Relaxed surfaces of TcMo7 (Im-3m)

Miller indices refer to the conventional cell with roughly a = 6.3 Å. A slab's termination, or an adsorbate's site, needn't be the most stable one. Unless it was free, the lattice is the bulk crystal's, which may come from another functional.

A (110) slab (21 Mo and 3 Tc atoms), relaxed in r2SCAN with the first 8 atoms held:
24
Lattice="5.4401 0 0 -1.8134 5.129 0 0 0 25.6846" pbc="T T F"
Mo 0.907 1.282 11.732
Mo 3.627 1.282 11.732
Mo 0 3.847 11.732
Mo 2.72 3.847 11.732
Tc 0 0 13.953
Mo 2.72 0 13.953
Mo -0.907 2.564 13.953
Mo 1.813 2.564 13.953
Mo 0.901 1.274 7.372
Mo 3.617 1.289 7.395
Mo 0.01 3.84 7.395
Mo 2.726 3.855 7.372
Mo 0 0 9.495
Mo 2.72 0 9.494
Mo -0.907 2.564 9.494
Tc 1.813 2.564 9.494
Mo 0.904 1.279 16.197
Mo 3.628 1.281 16.183
Mo -0.002 3.848 16.183
Mo 2.722 3.85 16.197
Tc 1.813 2.564 18.248
Mo 0 0 18.288
Mo 2.72 0 18.327
Mo -0.907 2.564 18.327

A (211) slab (28 Mo and 4 Tc atoms), relaxed in r2SCAN with the first 16 atoms held:
32
Lattice="5.4401 0 0 0 8.8837 0 0 0 23.5557" pbc="T T F"
Mo 1.813 2.221 9.854
Mo 4.533 2.221 9.854
Mo 1.813 6.663 9.854
Mo 4.533 6.663 9.854
Mo 0 0 11.137
Mo 2.72 0 11.137
Tc 0 4.442 11.137
Mo 2.72 4.442 11.137
Mo 0.907 2.221 12.419
Mo 3.627 2.221 12.419
Mo 0.907 6.663 12.419
Mo 3.627 6.663 12.419
Tc 1.813 0 13.701
Mo 4.533 0 13.701
Mo 1.813 4.442 13.701
Mo 4.533 4.442 13.701
Mo 2.62 2.186 7.5
Mo 5.338 2.211 7.499
Mo 2.62 6.698 7.5
Mo 5.338 6.673 7.499
Mo 0.809 0 8.57
Tc 3.524 0 8.586
Mo 0.857 4.442 8.557
Mo 3.54 4.442 8.56
Mo 0.08 2.224 14.979
Mo 2.799 2.228 14.998
Mo 0.08 6.66 14.979
Mo 2.799 6.655 14.998
Mo 1.015 0 16.041
Tc 3.714 4.442 16.006
Mo 3.717 0 16.054
Mo 1 4.442 16.075

A (321) slab (49 Mo and 7 Tc atoms), relaxed in r2SCAN with the first 20 atoms held:
56
Lattice="5.4401 0 0 -1.8134 13.57 0 0 0 26.332" pbc="T T F"
Tc 0 2.908 11.487
Mo 2.72 2.908 11.487
Mo -0.907 9.693 11.487
Mo 1.813 9.693 11.487
Mo 0.907 0.485 12.327
Mo 3.627 0.485 12.327
Mo 0 7.27 12.327
Mo 2.72 7.27 12.327
Mo 0.907 4.846 13.166
Mo 3.627 4.846 13.166
Tc 0 11.631 13.166
Mo 2.72 11.631 13.166
Mo 1.813 2.423 14.005
Mo 4.533 2.423 14.005
Mo 0.907 9.208 14.005
Mo 3.627 9.208 14.005
Mo 0 0 14.845
Mo 2.72 0 14.845
Mo -0.907 6.785 14.845
Tc 1.813 6.785 14.845
Mo -0.035 1.398 7.503
Mo 2.669 1.378 7.491
Mo -0.999 12.585 8.219
Mo -0.063 5.789 8.314
Mo 2.659 5.818 8.329
Tc 1.747 12.604 8.309
Mo 0.876 3.394 8.941
Mo 3.555 3.388 8.946
Mo 2.685 10.131 9.048
Mo -0.051 10.166 9.079
Mo 1.806 0.961 9.822
Mo 4.54 0.968 9.812
Mo 0.853 7.764 9.783
Tc 3.566 7.774 9.805
Mo 1.831 5.334 10.642
Mo 4.561 5.328 10.624
Mo 0.883 12.105 10.64
Mo 3.61 12.113 10.652
Mo 0.022 4.367 15.686
Mo 2.747 4.362 15.69
Mo -0.923 11.139 15.69
Mo 1.778 11.139 15.685
Mo 0.898 1.947 16.525
Tc 3.614 1.947 16.521
Mo 0.037 8.712 16.543
Mo 2.751 8.708 16.56
Mo 0.946 6.294 17.271
Mo 3.664 6.31 17.256
Mo 0.056 13.081 17.371
Mo 2.775 13.067 17.389
Mo 0.959 10.691 18.032
Tc 3.666 10.709 17.955
Mo 1.876 3.877 18.09
Mo 4.607 3.897 18.1
Mo 0.01 1.506 18.828
Mo 2.77 1.497 18.818

A (310) slab (42 Mo and 6 Tc atoms), relaxed in r2SCAN with the first 16 atoms held:
48
Lattice="6.2817 0 0 -3.1409 9.9322 0 0 0 25.5055" pbc="T T F"
Mo 1.57 0 11.263
Mo 4.711 0 11.263
Mo 0 4.966 11.263
Mo 3.141 4.966 11.263
Mo 1.57 2.98 12.256
Mo 4.711 2.98 12.256
Mo 0 7.946 12.256
Tc 3.141 7.946 12.256
Mo 0 0.993 13.249
Mo 3.141 0.993 13.249
Mo -1.57 5.959 13.249
Mo 1.57 5.959 13.249
Tc 0 3.973 14.243
Mo 3.141 3.973 14.243
Mo -1.57 8.939 14.243
Mo 1.57 8.939 14.243
Mo 3.141 2.844 7.515
Mo 0 3.004 7.508
Mo -1.576 7.88 7.5
Mo 1.576 7.88 7.5
Mo 1.559 1.043 8.284
Mo 4.722 1.043 8.284
Mo 3.141 6.022 8.291
Tc 0 6.061 8.327
Mo 1.565 3.98 9.245
Mo 4.717 3.98 9.245
Mo 0 8.958 9.251
Mo 3.141 8.956 9.26
Mo 0 1.985 10.277
Tc 3.141 1.974 10.293
Mo -1.579 6.947 10.274
Mo 1.579 6.947 10.274
Mo 1.574 1.99 15.224
Mo 4.708 1.99 15.224
Mo 0 6.95 15.216
Mo 3.141 6.964 15.215
Tc 0 9.905 16.248
Mo 3.141 9.927 16.247
Mo 1.569 4.941 16.263
Mo 4.713 4.941 16.263
Mo 0 2.903 17.209
Mo 3.141 2.904 17.215
Mo -1.56 7.899 17.221
Mo 1.56 7.899 17.221
Tc 3.141 6.093 17.944
Mo 1.556 1.028 17.999
Mo 4.726 1.028 17.999
Mo 0 5.997 17.993

A (111) slab (42 Mo and 6 Tc atoms), relaxed in r2SCAN with the first 16 atoms held:
48
Lattice="8.8837 0 0 4.4418 7.6935 0 0 0 24.5535" pbc="T T F"
Mo 2.221 1.282 10.917
Mo 6.663 1.282 10.917
Mo 4.442 5.129 10.917
Mo 8.884 5.129 10.917
Tc 4.442 2.564 11.823
Mo 8.884 2.564 11.823
Mo 6.663 6.411 11.823
Mo 11.105 6.411 11.823
Mo 0 0 12.73
Mo 4.442 0 12.73
Mo 2.221 3.847 12.73
Mo 6.663 3.847 12.73
Mo 2.221 1.282 13.637
Mo 6.663 1.282 13.637
Mo 4.442 5.129 13.637
Tc 8.884 5.129 13.637
Mo 0 0 7.596
Mo 6.696 3.866 7.58
Mo 11.071 3.866 7.58
Mo 8.884 7.655 7.58
Mo 2.226 1.285 8.299
Mo 6.658 1.285 8.299
Mo 4.442 5.123 8.299
Tc 8.884 5.129 8.339
Mo 4.442 2.564 8.996
Mo 8.884 2.564 8.998
Mo 6.662 6.411 8.998
Mo 11.105 6.411 8.998
Tc 0 0 10.011
Mo 4.442 0.004 10.027
Mo 2.224 3.845 10.027
Mo 6.659 3.845 10.027
Mo 4.442 2.564 14.55
Mo 8.884 2.571 14.546
Mo 6.669 6.408 14.546
Mo 11.099 6.408 14.546
Tc 0 0 15.499
Mo 6.677 3.855 15.527
Mo 11.09 3.855 15.527
Mo 8.884 7.677 15.527
Mo 2.22 1.282 16.256
Mo 6.664 1.282 16.256
Mo 4.442 5.13 16.256
Mo 8.884 5.129 16.273
Tc 4.442 2.564 16.945
Mo 8.884 2.552 16.99
Mo 6.652 6.418 16.99
Mo 11.116 6.418 16.99

A (411) slab (49 Mo and 7 Tc atoms), relaxed in r2SCAN with the first 24 atoms held:
56
Lattice="8.8837 0 0 -4.4418 9.4226 0 0 0 24.204" pbc="T T F"
Mo 2.221 3.664 10.251
Mo 6.663 3.664 10.251
Tc 0 8.376 10.251
Mo 4.442 8.376 10.251
Mo 2.221 1.047 10.992
Mo 6.663 1.047 10.992
Mo 0 5.758 10.992
Mo 4.442 5.758 10.992
Tc 0 3.141 11.732
Mo 4.442 3.141 11.732
Mo -2.221 7.852 11.732
Mo 2.221 7.852 11.732
Mo 0 0.523 12.472
Mo 4.442 0.523 12.472
Mo -2.221 5.235 12.472
Mo 2.221 5.235 12.472
Mo 2.221 2.617 13.212
Mo 6.663 2.617 13.212
Mo 0 7.329 13.212
Tc 4.442 7.329 13.212
Mo 2.221 0 13.953
Mo 6.663 0 13.953
Mo 0 4.711 13.953
Mo 4.442 4.711 13.953
Mo 2.292 4.724 7.501
Mo 6.592 4.724 7.501
Mo 0 9.344 7.497
Tc 4.442 9.369 7.546
Mo 2.237 2.228 8.133
Mo 6.646 2.228 8.133
Mo 0 6.876 8.117
Mo 4.442 6.929 8.103
Tc 4.442 4.242 8.747
Mo -2.215 8.937 8.726
Mo 2.215 8.937 8.726
Mo 0 4.232 8.757
Mo 0 1.612 9.447
Mo 4.442 1.598 9.454
Mo -2.217 6.311 9.466
Mo 2.217 6.311 9.466
Mo 0 2.06 14.752
Tc 4.442 2.068 14.75
Mo -2.212 6.789 14.767
Mo 2.212 6.789 14.767
Mo 2.221 4.137 15.441
Mo 6.663 4.137 15.441
Mo 0 8.895 15.454
Mo 4.442 8.885 15.468
Tc 0 6.14 16.026
Mo 4.442 6.18 16.035
Mo 2.217 1.475 16.096
Mo 6.667 1.475 16.096
Mo 4.442 3.588 16.693
Mo 0 3.666 16.72
Mo -2.203 8.415 16.723
Mo 2.203 8.415 16.723
